Relaxed structures from a DFT study of F on O's site next to Li on Ga's site in Ga2O3 (C2/m)

They can include metastable forms and reference structures, such as a clean host or a free molecule. Learned potentials proposed many of the starting structures, and made any amorphous part.

A periodic cell (FGa67LiO101, charge -1), relaxed in DD-r2SCAN (26.5% exact exchange):
170
Lattice="-3.3153 -4.5262 -11.2031 -1.3831 -12.0698 5.6015 -10.7797 6.0349 -5.6015" pbc="T T T"
Ga -13.424 1.505 -15.161
O -12.958 -4.522 -13.398
O -12.974 -1.5 -13.4
O -12.973 1.503 -13.393
Ga -10.089 0.004 -12.852
Ga -10.088 -3.014 -12.842
O -9.097 -4.516 -12.599
O -9.104 -1.501 -12.565
Ga -13.28 -6.033 -12.233
Ga -13.286 -3.015 -12.241
Ga -13.299 -0.001 -12.237
O -11.44 -6.032 -11.573
O -5.306 -4.483 -11.56
O -11.434 -2.981 -11.578
O -11.419 0.008 -11.564
O -13.45 -7.552 -10.851
O -7.316 -6.034 -10.938
O -13.45 -4.512 -10.85
O -7.374 -3.004 -10.834
O -13.463 -1.491 -10.846
Ga -11.584 -10.552 -10.163
Ga -5.57 -6.033 -10.169
Ga -5.507 -3.02 -10.166
Ga -11.578 -1.52 -10.164
Ga -11.581 1.5 -10.169
Ga -11.554 -7.534 -10.144
Ga -11.552 -4.534 -10.145
O -9.752 -7.552 -9.842
O -3.643 -6.031 -9.845
O -9.751 -4.522 -9.84
O -9.687 -1.529 -9.824
O -9.684 1.487 -9.839
Li -8.747 -6.038 -9.688
Ga -8.745 -8.976 -9.559
Ga -8.738 -3.101 -9.562
Ga -8.7 -0.03 -9.558
O -11.928 -12.068 -9.012
O -11.986 -9.069 -9.006
O -5.853 -7.547 -9.002
O -12.022 -6.033 -9.004
O -5.851 -4.52 -9.003
O -11.987 -3.001 -9.005
O -5.835 -1.503 -9.009
O -11.928 -0.004 -9.014
O -11.904 3.01 -9.022
O -8.247 -12.081 -7.789
O -8.259 -9.045 -7.779
F -8.272 -6.039 -7.753
O -8.256 -3.031 -7.781
O -8.239 0 -7.793
Ga -11.475 -9.052 -7.267
Ga -5.389 -7.546 -7.252
Ga -11.471 -6.035 -7.283
Ga -11.478 -3.019 -7.265
Ga -11.477 -0.007 -7.25
Ga -11.475 3.006 -7.252
Ga -5.387 -13.58 -7.248
Ga -5.384 -10.563 -7.249
Ga -5.393 -4.521 -7.25
Ga -5.393 -1.508 -7.247
O -4.401 -12.071 -6.964
O -10.486 -10.556 -6.961
O -4.409 -9.051 -6.954
O -10.483 -7.54 -6.968
O -10.482 -4.53 -6.967
O -4.411 -3.016 -6.956
O -10.485 -1.515 -6.962
O -10.48 1.496 -6.974
O -10.49 4.519 -6.979
O -4.419 -6.033 -6.949
Ga -8.586 -10.577 -6.652
Ga -8.586 -1.503 -6.655
Ga -8.592 -13.599 -6.627
Ga -8.623 -7.607 -6.577
Ga -8.622 -4.468 -6.578
Ga -2.511 -3.019 -6.643
Ga -8.592 1.505 -6.633
O -6.711 -13.564 -5.957
O -6.715 -10.553 -5.957
O -12.797 -9.054 -5.967
O -6.739 -7.531 -5.973
O -12.792 -6.034 -5.97
O -6.744 -4.545 -5.975
O -6.724 -1.514 -5.956
O -6.724 1.51 -5.956
O -8.774 -6.039 -5.268
O -2.673 -1.508 -5.252
O -8.751 -12.066 -5.242
O -8.76 -9.063 -5.22
O -2.679 -4.52 -5.237
O -8.762 -3.01 -5.222
O -8.758 -0.002 -5.242
O -8.77 3.016 -5.239
Ga -6.874 -12.073 -4.562
Ga -6.874 -9.061 -4.552
Ga -12.966 -7.547 -4.571
Ga -6.88 -6.032 -4.57
Ga -6.889 3.021 -4.558
Ga -6.886 -3.003 -4.536
Ga -6.89 0.003 -4.544
O -11.065 -7.556 -4.251
O -11.065 -4.527 -4.251
O -4.994 -3.018 -4.259
O -4.993 0.006 -4.257
O -4.989 -15.076 -4.232
O -4.976 -12.062 -4.236
O -4.983 -9.046 -4.234
O -4.99 -6.028 -4.235
O -11.074 -1.506 -4.242
O -11.08 1.505 -4.238
Ga -3.986 -13.575 -3.955
Ga -3.983 -10.555 -3.952
Ga -10.096 -6.042 -3.954
Ga -4.009 -1.504 -3.968
Ga -10.09 0.004 -3.954
Ga -10.116 3.027 -3.96
Ga -10.1 -9.072 -3.937
Ga -3.997 -7.534 -3.944
Ga -4.003 -4.517 -3.937
Ga -10.101 -3.013 -3.938
O -7.218 -10.563 -3.406
O -7.227 -7.541 -3.419
O -7.234 -4.531 -3.418
O -7.223 -1.502 -3.392
O -7.23 1.517 -3.407
O -3.564 -13.579 -2.186
O -3.57 -10.551 -2.18
O -9.633 -9.056 -2.183
O -3.568 -7.53 -2.178
O -9.641 -6.044 -2.197
O -3.556 -4.512 -2.179
O -9.634 -3.019 -2.19
O -3.51 -1.508 -2.237
O -3.55 1.498 -2.179
Ga -6.774 -10.562 -1.64
Ga -6.783 -7.54 -1.649
Ga -6.782 -4.523 -1.643
Ga -6.764 -1.503 -1.609
O -5.791 -12.07 -1.359
O -5.798 -9.047 -1.362
O -5.798 -6.035 -1.365
O -11.861 -4.525 -1.375
O -5.787 -3.022 -1.403
Ga -3.89 -12.068 -1.04
Ga -3.9 -9.042 -1.031
Ga -9.984 -7.544 -1.03
Ga -3.904 -6.012 -1.023
Ga -9.972 -4.528 -1.033
Ga -3.896 -2.975 -1.009
Ga -3.891 -0.039 -1.009
O -2.019 -9.056 -0.361
O -8.108 -7.551 -0.358
O -2.022 -6.049 -0.358
O -8.122 -4.561 -0.375
O -1.996 -3.063 -0.357
O -4.062 -10.561 0.366
O -4.064 -7.548 0.365
O -10.158 -6.052 0.356
O -4.067 -4.54 0.369
Ga -2.186 -10.562 1.03
Ga -2.191 -7.541 1.037
Ga -2.202 -4.521 1.036
O -6.373 -9.048 1.367
O -6.377 -6.022 1.38
Ga -5.389 -10.559 1.665
Ga -5.397 -7.527 1.653
O -2.505 -12.071 2.18
O -2.516 -9.055 2.189
O -2.523 -6.038 2.194
Ga -2.074 -12.069 3.95

A periodic cell (FGa67LiO101, charge +1, net moment 2 μB), relaxed in r2SCAN:
170
Lattice="-3.3555 -4.5596 -11.2827 -1.3864 -12.1589 5.6413 -10.8701 6.0794 -5.6413" pbc="T T T"
Ga -13.535 -1.511 -15.263
Ga -13.536 1.514 -15.262
O -13.066 -4.556 -13.482
O -13.063 -1.511 -13.489
O -13.056 1.523 -13.489
Ga -10.201 -3.018 -12.923
Ga -10.184 0.009 -12.94
O -9.197 -1.512 -12.641
O -9.245 -4.549 -12.456
Ga -13.446 -6.075 -12.34
Ga -13.428 -3.026 -12.337
Ga -13.409 0.006 -12.326
O -11.57 -6.077 -11.637
O -5.351 -4.523 -11.644
O -11.549 -3.029 -11.64
O -11.518 0.003 -11.635
O -7.364 -6.082 -11.001
O -13.605 -7.597 -10.926
O -13.609 -4.555 -10.923
O -7.434 -3.034 -10.912
O -13.577 -1.514 -10.92
Ga -11.745 -7.599 -10.266
Ga -11.749 -4.553 -10.264
Ga -11.681 -10.641 -10.237
Ga -5.591 -6.079 -10.234
Ga -5.549 -3.045 -10.234
Ga -11.685 -1.515 -10.233
Ga -11.684 1.517 -10.232
O -9.78 -7.612 -10.028
O -9.782 -4.548 -10.021
O -3.666 -6.078 -9.909
O -9.77 -1.529 -9.891
O -9.775 1.512 -9.904
Li -8.671 -6.08 -9.694
Ga -8.746 -9.126 -9.623
Ga -8.749 -3.036 -9.615
Ga -8.782 -0.005 -9.613
O -12.03 -12.154 -9.073
O -12.018 -9.105 -9.085
O -5.919 -7.603 -9.072
O -12.013 -6.077 -9.096
O -5.919 -4.556 -9.066
O -12.025 -3.049 -9.08
O -5.918 -1.524 -9.07
O -12.04 -0.002 -9.07
O -12.019 3.039 -9.079
O -8.316 -12.169 -7.848
O -8.334 -9.095 -7.843
F -8.343 -6.076 -7.837
O -8.328 -3.064 -7.835
O -8.298 -0.004 -7.84
Ga -5.457 -13.68 -7.306
Ga -5.457 -10.633 -7.307
Ga -11.565 -9.115 -7.308
Ga -5.438 -7.594 -7.309
Ga -11.569 -6.075 -7.32
Ga -5.432 -4.553 -7.304
Ga -11.569 -3.037 -7.304
Ga -5.444 -1.52 -7.3
Ga -11.565 -0.004 -7.298
Ga -11.544 3.028 -7.305
O -10.537 -7.586 -7.107
O -10.537 -4.564 -7.104
O -4.471 -12.156 -7.02
O -10.573 -10.631 -7.015
O -4.462 -9.117 -7.009
O -4.45 -6.075 -7.003
O -4.448 -3.034 -6.999
O -10.569 -1.526 -7.01
O -10.554 1.505 -7.019
O -10.559 4.557 -7.033
Ga -8.67 -13.693 -6.684
Ga -8.668 -10.658 -6.693
Ga -2.531 -3.036 -6.695
Ga -8.664 -1.506 -6.684
Ga -8.656 1.52 -6.678
Ga -8.686 -7.654 -6.603
Ga -8.685 -4.502 -6.596
O -6.784 -13.675 -5.999
O -6.793 -10.624 -6.001
O -12.894 -9.11 -6.008
O -6.8 -7.575 -6.019
O -12.891 -6.077 -6.016
O -6.795 -4.573 -6.011
O -6.781 -1.533 -5.984
O -6.778 1.517 -5.985
O -8.837 -12.158 -5.281
O -8.841 -9.123 -5.267
O -8.848 -6.072 -5.312
O -2.698 -4.55 -5.277
O -8.833 -3.028 -5.253
O -2.696 -1.517 -5.294
O -8.822 -0.012 -5.265
O -8.828 3.037 -5.271
Ga -6.96 -12.164 -4.589
Ga -6.946 -9.127 -4.579
Ga -13.068 -7.603 -4.598
Ga -6.925 -6.076 -4.596
Ga -6.933 -3.026 -4.574
Ga -6.942 0.002 -4.581
Ga -6.941 3.039 -4.583
O -5.036 -15.199 -4.258
O -5.054 -12.155 -4.265
O -5.046 -9.105 -4.266
O -11.145 -7.605 -4.313
O -5.029 -6.072 -4.264
O -11.15 -4.559 -4.313
O -5.04 -3.045 -4.252
O -11.17 -1.514 -4.264
O -5.043 0.001 -4.251
O -11.157 1.519 -4.259
Ga -4.064 -13.674 -3.974
Ga -4.071 -10.633 -3.974
Ga -10.18 -9.129 -3.956
Ga -4.039 -7.593 -3.976
Ga -10.178 -6.081 -3.977
Ga -4.029 -4.555 -3.969
Ga -10.192 -3.032 -3.961
Ga -4.042 -1.52 -4.006
Ga -10.171 0.002 -3.973
O -7.303 -10.64 -3.429
O -7.304 -7.589 -3.446
O -7.283 -4.551 -3.43
O -7.25 -1.517 -3.387
O -7.28 1.511 -3.413
O -3.567 -13.672 -2.211
O -3.576 -10.637 -2.209
O -9.69 -9.119 -2.196
O -3.573 -7.596 -2.204
O -9.7 -6.081 -2.213
O -3.614 -4.533 -2.186
O -9.707 -3.038 -2.201
O -3.61 -1.521 -2.238
O -3.618 1.489 -2.186
Ga -6.832 -10.643 -1.654
Ga -6.832 -7.605 -1.667
Ga -6.846 -4.581 -1.651
Ga -6.849 -1.519 -1.605
O -5.839 -12.161 -1.365
O -5.838 -9.122 -1.381
O -5.841 -6.086 -1.372
O -11.959 -4.551 -1.396
O -5.89 -3.051 -1.183
Ga -3.924 -12.156 -1.05
Ga -10.069 -4.566 -1.05
Ga -3.928 -9.116 -1.047
Ga -10.047 -7.6 -1.037
Ga -3.924 -6.072 -1.046
Ga -3.887 -3.002 -1.003
Ga -3.89 -0.043 -1.002
O -2.03 -9.129 -0.365
O -8.162 -7.597 -0.355
O -2.033 -6.088 -0.36
O -8.192 -4.568 -0.364
O -1.992 -3.081 -0.362
O -4.091 -10.646 0.36
O -4.091 -7.606 0.355
O -10.224 -6.082 0.361
O -4.075 -4.569 0.364
Ga -2.204 -10.64 1.04
Ga -2.21 -7.595 1.047
Ga -2.188 -4.557 1.044
O -6.418 -9.124 1.378
O -6.411 -6.074 1.38
Ga -5.425 -10.644 1.671
Ga -5.428 -7.603 1.659
O -2.532 -12.162 2.195
O -2.555 -9.124 2.199
O -2.565 -6.076 2.204
Ga -2.07 -12.161 3.973

A periodic cell (FGa67LiO101, net moment 1 μB), relaxed in r2SCAN:
170
Lattice="-3.3555 -4.5596 -11.2827 -1.3864 -12.1589 5.6413 -10.8701 6.0794 -5.6413" pbc="T T T"
Ga -13.55 -1.511 -15.266
Ga -13.533 1.514 -15.263
O -13.075 -4.554 -13.486
O -13.075 -1.513 -13.491
O -13.071 1.515 -13.485
Ga -10.2 -3.023 -12.926
Ga -10.185 0.007 -12.944
O -9.197 -1.514 -12.644
O -9.236 -4.547 -12.475
Ga -13.42 -6.083 -12.332
Ga -13.431 -3.029 -12.338
Ga -13.417 0.002 -12.324
O -11.555 -6.057 -11.646
O -5.345 -4.514 -11.645
O -11.549 -3.023 -11.645
O -11.521 -0.001 -11.639
O -7.376 -6.074 -11.009
O -13.561 -7.597 -10.928
O -13.611 -4.544 -10.929
O -7.427 -3.029 -10.915
O -13.582 -1.513 -10.919
Ga -11.751 -4.565 -10.263
Ga -11.684 -10.634 -10.232
Ga -11.644 -7.601 -10.219
Ga -5.607 -6.08 -10.24
Ga -5.535 -3.042 -10.238
Ga -11.682 -1.519 -10.239
Ga -11.688 1.517 -10.235
O -9.788 -4.545 -10.014
O -9.825 -7.593 -9.914
O -3.673 -6.074 -9.909
O -9.766 -1.532 -9.896
O -9.777 1.509 -9.904
Li -8.741 -6.141 -9.72
Ga -8.829 -9.048 -9.629
Ga -8.743 -3.043 -9.621
Ga -8.78 -0.006 -9.619
O -12.04 -12.16 -9.073
O -12.092 -9.132 -9.071
O -5.925 -7.598 -9.069
O -12.079 -6.056 -9.083
O -5.912 -4.55 -9.072
O -12.027 -3.047 -9.084
O -5.912 -1.522 -9.074
O -12.035 -0.007 -9.075
O -12.023 3.038 -9.081
O -8.314 -12.172 -7.849
O -8.327 -9.11 -7.839
F -8.34 -6.073 -7.83
O -8.329 -3.064 -7.84
O -8.305 -0.002 -7.844
Ga -5.449 -10.639 -7.305
Ga -11.573 -9.12 -7.318
Ga -5.45 -7.596 -7.308
Ga -11.57 -6.083 -7.331
Ga -5.434 -4.553 -7.308
Ga -11.57 -3.041 -7.309
Ga -5.441 -1.519 -7.303
Ga -11.575 -0.004 -7.299
Ga -11.567 3.029 -7.303
O -10.538 -4.566 -7.108
O -4.455 -12.159 -7.018
O -10.576 -10.635 -7.01
O -4.467 -9.115 -7.007
O -10.572 -7.594 -7.024
O -4.459 -6.079 -7.002
O -4.446 -3.035 -7.013
O -10.573 -1.526 -7.015
O -10.567 1.508 -7.023
O -10.569 4.55 -7.028
Ga -8.667 -13.692 -6.685
Ga -8.663 -10.653 -6.705
Ga -2.533 -3.037 -6.694
Ga -8.666 -1.507 -6.688
Ga -8.668 1.52 -6.678
Ga -8.7 -7.666 -6.626
Ga -8.684 -4.509 -6.604
O -6.774 -13.673 -6.003
O -6.783 -10.634 -5.996
O -12.901 -9.118 -6.004
O -6.806 -7.579 -6.016
O -12.894 -6.071 -6.014
O -6.797 -4.573 -6.019
O -6.784 -1.528 -5.995
O -6.781 1.516 -5.987
O -8.832 -12.16 -5.283
O -8.84 -9.129 -5.26
O -8.851 -6.077 -5.316
O -2.704 -4.556 -5.277
O -8.834 -3.026 -5.264
O -2.697 -1.513 -5.293
O -8.833 -0.004 -5.274
O -8.837 3.032 -5.271
Ga -6.946 -12.165 -4.594
Ga -6.949 -9.126 -4.581
Ga -13.069 -7.602 -4.599
Ga -6.936 -6.077 -4.601
Ga -6.934 -3.025 -4.566
Ga -6.948 0.003 -4.585
Ga -6.944 3.043 -4.586
O -5.018 -15.189 -4.262
O -5.036 -12.163 -4.262
O -5.046 -9.105 -4.264
O -11.155 -7.606 -4.28
O -5.035 -6.07 -4.265
O -11.146 -4.558 -4.316
O -5.033 -3.041 -4.29
O -11.167 -1.517 -4.27
O -11.173 1.52 -4.262
O -5.045 0.003 -4.249
Ga -4.017 -13.674 -3.981
Ga -4.065 -10.633 -3.973
Ga -10.183 -9.13 -3.958
Ga -4.043 -7.59 -3.972
Ga -10.176 -6.083 -3.979
Ga -4.035 -4.552 -3.963
Ga -10.185 -3.033 -3.965
Ga -4.041 -1.518 -3.999
Ga -10.181 0.006 -3.976
O -7.294 -10.645 -3.429
O -7.306 -7.592 -3.444
O -7.302 -4.561 -3.446
O -7.273 -1.503 -3.406
O -7.282 1.515 -3.417
O -3.571 -13.671 -2.204
O -3.589 -10.629 -2.204
O -9.694 -9.124 -2.196
O -3.576 -7.592 -2.201
O -9.704 -6.084 -2.214
O -3.577 -4.544 -2.194
O -9.695 -3.038 -2.208
O -3.566 -1.513 -2.247
O -3.613 1.494 -2.188
Ga -6.833 -10.64 -1.653
Ga -6.838 -7.597 -1.665
Ga -6.831 -4.563 -1.662
Ga -6.833 -1.53 -1.617
O -5.84 -12.158 -1.361
O -5.845 -9.116 -1.378
O -5.84 -6.084 -1.382
O -11.943 -4.552 -1.395
O -5.837 -3.045 -1.406
Ga -3.923 -12.154 -1.049
Ga -3.933 -9.11 -1.043
Ga -10.053 -7.6 -1.039
Ga -3.931 -6.06 -1.037
Ga -10.043 -4.56 -1.04
Ga -3.926 -3.003 -1.013
Ga -3.886 -0.045 -1.01
O -2.03 -9.129 -0.367
O -8.168 -7.606 -0.356
O -2.037 -6.093 -0.357
O -8.178 -4.585 -0.374
O -2.009 -3.079 -0.358
O -4.093 -10.641 0.363
O -4.093 -7.608 0.359
O -10.227 -6.093 0.355
O -4.099 -4.569 0.367
Ga -2.2 -10.64 1.037
Ga -2.209 -7.595 1.046
Ga -2.22 -4.554 1.047
O -6.419 -9.116 1.379
O -6.425 -6.069 1.388
Ga -5.429 -10.637 1.671
Ga -5.435 -7.583 1.66
O -2.527 -12.157 2.196
O -2.545 -9.125 2.2
O -2.556 -6.083 2.207
Ga -2.062 -12.158 3.973
Ga -2.086 -9.122 3.977

A periodic cell (FGa67LiO101, charge -1), relaxed in r2SCAN:
170
Lattice="-3.3555 -4.5596 -11.2827 -1.3864 -12.1589 5.6413 -10.8701 6.0794 -5.6413" pbc="T T T"
Ga -13.555 -1.51 -15.268
Ga -13.548 1.516 -15.266
O -13.065 -4.556 -13.492
O -13.082 -1.511 -13.495
O -13.082 1.514 -13.488
Ga -10.183 -3.037 -12.935
Ga -10.184 0.004 -12.945
O -9.184 -4.55 -12.691
O -9.191 -1.513 -12.656
Ga -13.397 -6.077 -12.32
Ga -13.405 -3.037 -12.329
Ga -13.418 -0.001 -12.325
O -11.541 -6.076 -11.652
O -11.536 -3.004 -11.657
O -5.361 -4.517 -11.64
O -11.522 0.008 -11.644
O -7.39 -6.079 -11.015
O -13.567 -7.607 -10.929
O -13.567 -4.545 -10.929
O -7.447 -3.028 -10.913
O -13.582 -1.503 -10.925
Ga -11.687 -10.632 -10.233
Ga -11.651 -7.592 -10.215
Ga -5.626 -6.078 -10.244
Ga -11.649 -4.565 -10.216
Ga -5.564 -3.043 -10.236
Ga -11.681 -1.529 -10.235
Ga -11.684 1.512 -10.24
O -9.836 -7.603 -9.909
O -3.684 -6.076 -9.912
O -9.835 -4.56 -9.906
O -9.776 -1.538 -9.892
O -9.772 1.499 -9.907
Li -8.821 -6.082 -9.748
Ga -8.83 -9.044 -9.626
Ga -8.823 -3.123 -9.629
Ga -8.779 -0.028 -9.623
O -12.041 -12.159 -9.075
O -12.099 -9.137 -9.07
O -5.92 -7.602 -9.068
O -12.132 -6.078 -9.069
O -5.918 -4.554 -9.068
O -12.1 -3.022 -9.069
O -5.902 -1.514 -9.074
O -12.042 -0.002 -9.077
O -12.017 3.033 -9.087
O -8.312 -12.171 -7.844
O -8.326 -9.112 -7.836
F -8.34 -6.083 -7.816
O -8.322 -3.054 -7.838
O -8.304 0 -7.849
Ga -5.438 -13.68 -7.301
Ga -5.434 -10.641 -7.303
Ga -11.573 -9.119 -7.321
Ga -5.441 -7.602 -7.307
Ga -11.569 -6.079 -7.338
Ga -5.445 -4.555 -7.305
Ga -11.575 -3.041 -7.319
Ga -5.444 -1.519 -7.301
Ga -11.576 -0.006 -7.304
Ga -11.573 3.028 -7.306
O -4.443 -12.16 -7.015
O -10.576 -10.635 -7.012
O -4.452 -9.118 -7.005
O -10.573 -7.596 -7.019
O -4.463 -6.077 -7.001
O -10.573 -4.564 -7.018
O -4.455 -3.038 -7.009
O -10.576 -1.525 -7.014
O -10.57 1.508 -7.026
O -10.58 4.553 -7.031
Ga -8.668 -13.699 -6.675
Ga -8.661 -10.655 -6.701
Ga -2.54 -3.041 -6.691
Ga -8.662 -1.515 -6.703
Ga -8.668 1.516 -6.682
Ga -8.699 -7.663 -6.625
Ga -8.698 -4.501 -6.626
O -6.77 -13.666 -5.997
O -6.774 -10.632 -5.997
O -12.902 -9.121 -6.007
O -6.798 -7.587 -6.014
O -12.897 -6.078 -6.01
O -6.803 -4.578 -6.016
O -6.783 -1.525 -5.996
O -6.783 1.521 -5.996
O -8.826 -12.156 -5.282
O -8.834 -9.131 -5.259
O -8.849 -6.083 -5.308
O -2.708 -4.553 -5.277
O -8.837 -3.031 -5.261
O -2.701 -1.519 -5.292
O -8.834 -0.002 -5.282
O -8.846 3.038 -5.278
Ga -6.933 -12.162 -4.593
Ga -6.933 -9.128 -4.583
Ga -13.071 -7.602 -4.602
Ga -6.939 -6.076 -4.602
Ga -6.945 -3.026 -4.568
Ga -6.948 0.002 -4.577
Ga -6.948 3.042 -4.589
O -5.033 -15.187 -4.26
O -5.019 -12.152 -4.264
O -5.027 -9.113 -4.262
O -11.155 -7.612 -4.279
O -5.034 -6.072 -4.263
O -11.156 -4.56 -4.279
O -5.038 -3.041 -4.288
O -11.165 -1.517 -4.269
O -5.037 0.006 -4.286
O -11.171 1.517 -4.265
Ga -4.022 -13.676 -3.981
Ga -4.018 -10.633 -3.978
Ga -10.183 -9.138 -3.962
Ga -4.034 -7.59 -3.97
Ga -10.179 -6.086 -3.979
Ga -4.039 -4.551 -3.962
Ga -10.184 -3.035 -3.963
Ga -4.045 -1.516 -3.993
Ga -10.173 0.005 -3.979
O -7.287 -10.641 -3.431
O -7.296 -7.597 -3.444
O -7.303 -4.565 -3.443
O -7.293 -1.513 -3.418
O -7.3 1.527 -3.431
O -3.532 -1.52 -2.253
O -3.585 -13.679 -2.201
O -3.591 -10.628 -2.195
O -9.701 -9.123 -2.198
O -3.589 -7.585 -2.193
O -9.708 -6.089 -2.212
O -3.578 -4.545 -2.193
O -9.701 -3.041 -2.205
O -3.572 1.508 -2.194
Ga -6.828 -10.64 -1.654
Ga -6.838 -7.595 -1.663
Ga -6.836 -4.556 -1.658
Ga -6.82 -1.515 -1.625
O -5.837 -12.159 -1.372
O -5.844 -9.114 -1.373
O -5.845 -6.079 -1.377
O -11.953 -4.558 -1.387
O -5.834 -3.044 -1.415
Ga -3.922 -12.157 -1.048
Ga -3.932 -9.109 -1.039
Ga -10.063 -7.6 -1.038
Ga -3.937 -6.057 -1.031
Ga -10.05 -4.561 -1.041
Ga -3.928 -2.997 -1.017
Ga -3.922 -0.04 -1.017
O -2.034 -9.122 -0.361
O -8.171 -7.607 -0.358
O -2.038 -6.092 -0.357
O -8.184 -4.594 -0.374
O -2.01 -3.084 -0.357
O -4.093 -10.639 0.366
O -4.096 -7.604 0.366
O -10.236 -6.096 0.357
O -4.099 -4.572 0.37
Ga -2.201 -10.64 1.038
Ga -2.207 -7.597 1.046
Ga -2.219 -4.555 1.045
O -6.421 -9.117 1.379
O -6.426 -6.069 1.391
Ga -5.428 -10.638 1.679
Ga -5.437 -7.584 1.667
O -2.53 -12.159 2.195
O -2.542 -9.121 2.205
O -2.549 -6.083 2.21
Ga -2.084 -12.158 3.976
